Relaxed surfaces of CdZn7O8 (P3m1)

Miller indices refer to the conventional cell with roughly a = 6.6 Å, c = 5.3 Å. A slab's termination, or an adsorbate's site, needn't be the most stable one. Unless it was free, the lattice is the bulk crystal's, which may come from another functional.

A (10-10) slab (2 Cd, 16 O and 14 Zn atoms), relaxed in r2SCAN with the first 20 atoms held:
32
Lattice="5.2715 0 0 0 6.5656 0 0 0 23.8701" pbc="T T F"
Cd 0.144 0 5.909
O 2.24 0 5.943
O 1.996 3.283 6.058
Zn 0.183 3.283 6.374
Zn 2.627 1.65 6.864
O 4.595 1.693 6.932
Zn 2.627 4.915 6.864
O 4.595 4.872 6.932
O 1.981 1.63 8.803
Zn 5.266 1.632 8.802
O 1.981 4.936 8.803
Zn 5.266 4.934 8.802
O 4.594 3.283 9.602
Zn 2.629 0 9.744
O 4.626 0 9.744
Zn 2.633 3.283 9.698
O 1.981 0 11.626
Zn 5.266 0 11.629
Cd 0.018 3.283 11.639
O 2.221 3.283 11.639
Zn 2.674 1.594 12.536
Zn 2.674 4.972 12.536
O 4.621 1.508 12.676
O 4.621 5.057 12.676
O 2.003 1.627 14.452
O 2.003 4.939 14.452
Zn 0.02 1.604 14.61
Zn 0.02 4.962 14.61
Zn 2.854 0 15.047
Zn 2.83 3.283 14.981
O 4.655 3.283 15.274
O 4.657 0 15.443

A (10-10) slab with H added as an adsorbate (2 Cd, 1 H, 16 O and 14 Zn atoms, net moment 0.8 μB), relaxed in r2SCAN with the first 20 atoms held:
33
Lattice="5.2715 0 0 0 6.5656 0 0 0 23.8701" pbc="T T F"
O 4.61 0 5.927
O 4.607 3.283 6.087
Zn 2.797 0 6.271
Zn 2.777 3.283 6.334
Zn 5.23 1.605 6.777
Zn 5.23 4.96 6.777
O 1.952 1.628 6.871
O 1.952 4.937 6.871
O 4.594 1.518 8.712
O 4.594 5.048 8.712
Zn 2.633 1.602 8.76
Zn 2.633 4.964 8.76
O 1.981 0 9.744
Zn 5.266 0 9.741
Cd 0.018 3.283 9.731
O 2.221 3.283 9.731
Zn 2.629 0 11.626
O 4.626 0 11.626
Zn 2.633 3.283 11.672
O 4.594 3.283 11.768
O 1.974 1.624 12.545
O 1.974 4.942 12.546
Zn 5.261 1.6 12.567
Zn 5.261 4.965 12.567
Zn 2.645 1.732 14.412
O 4.599 1.651 14.438
Zn 2.646 4.834 14.413
O 4.6 4.914 14.438
Zn 0.127 3.282 15.011
O 2.107 0 15.34
O 1.965 3.283 15.303
Cd 5.129 -0.001 15.839
H 2.506 0.001 16.225

A (10-10) slab with H added as an adsorbate (2 Cd, 1 H, 16 O and 14 Zn atoms, net moment 0.8 μB), relaxed in r2SCAN with the first 20 atoms held:
33
Lattice="5.2715 0 0 0 6.5656 0 0 0 23.8701" pbc="T T F"
O 4.61 0 5.927
O 4.607 3.283 6.087
Zn 2.797 0 6.271
Zn 2.777 3.283 6.334
Zn 5.23 1.605 6.777
Zn 5.23 4.96 6.777
O 1.952 1.628 6.871
O 1.952 4.937 6.871
O 4.594 1.518 8.712
O 4.594 5.048 8.712
Zn 2.633 1.602 8.76
Zn 2.633 4.964 8.76
O 1.981 0 9.744
Zn 5.266 0 9.741
Cd 0.018 3.283 9.731
O 2.221 3.283 9.731
Zn 2.629 0 11.626
O 4.626 0 11.626
Zn 2.633 3.283 11.672
O 4.594 3.283 11.768
O 1.976 1.633 12.539
O 1.975 4.932 12.539
Zn 5.257 1.611 12.565
Zn 5.257 4.954 12.566
H 1.342 0.004 14.122
Zn 2.702 1.765 14.437
Zn 2.701 4.805 14.437
O 4.632 1.644 14.463
O 4.632 4.922 14.463
O 1.868 0.002 14.939
Zn 0.163 3.283 15.031
O 1.998 3.284 15.339
Cd 5.051 0 15.981

A (10-10) slab with H added as an adsorbate (2 Cd, 1 H, 16 O and 14 Zn atoms), relaxed in r2SCAN with the first 20 atoms held:
33
Lattice="5.2715 0 0 0 6.5656 0 0 0 23.8701" pbc="T T F"
Cd 0.144 0 5.909
O 2.24 0 5.943
O 1.996 3.283 6.058
Zn 0.183 3.283 6.374
Zn 2.627 1.65 6.864
O 4.595 1.693 6.932
Zn 2.627 4.915 6.864
O 4.595 4.872 6.932
O 1.981 1.63 8.803
Zn 5.266 1.632 8.802
O 1.981 4.936 8.803
Zn 5.266 4.934 8.802
O 4.594 3.283 9.602
Zn 2.629 0 9.744
O 4.626 0 9.744
Zn 2.633 3.283 9.698
O 1.981 0 11.626
Zn 5.266 0 11.629
Cd 0.018 3.283 11.639
O 2.221 3.283 11.639
Zn 2.671 1.6 12.515
Zn 2.671 4.966 12.515
O 4.62 1.495 12.748
O 4.62 5.071 12.747
Zn 0.075 1.733 14.545
O 2.038 1.653 14.487
Zn 0.075 4.834 14.544
O 2.037 4.913 14.487
Zn 2.753 0 15.08
Zn 2.868 3.283 15.101
O 4.693 0.002 15.513
O 4.696 3.284 15.471
H 4.882 0.002 16.462

A (10-10) slab (2 Cd, 16 O and 14 Zn atoms), relaxed in r2SCAN with the first 20 atoms held:
32
Lattice="5.2715 0 0 0 6.5656 0 0 0 23.8701" pbc="T T F"
O 4.61 0 5.927
O 4.607 3.283 6.087
Zn 2.797 0 6.271
Zn 2.777 3.283 6.334
Zn 5.23 1.605 6.777
Zn 5.23 4.96 6.777
O 1.952 1.628 6.871
O 1.952 4.937 6.871
O 4.594 1.518 8.712
O 4.594 5.048 8.712
Zn 2.633 1.602 8.76
Zn 2.633 4.964 8.76
O 1.981 0 9.744
Zn 5.266 0 9.741
Cd 0.018 3.283 9.731
O 2.221 3.283 9.731
Zn 2.629 0 11.626
O 4.626 0 11.626
Zn 2.633 3.283 11.672
O 4.594 3.283 11.768
Zn 0.011 1.611 12.53
O 1.984 1.627 12.539
O 1.984 4.938 12.539
Zn 0.011 4.955 12.53
O 4.602 1.687 14.404
O 4.602 4.879 14.404
Zn 2.636 1.65 14.481
Zn 2.636 4.916 14.481
Zn 0.185 3.283 14.946
O 1.999 3.283 15.274
Cd 0.15 0 15.436
O 2.247 0 15.4
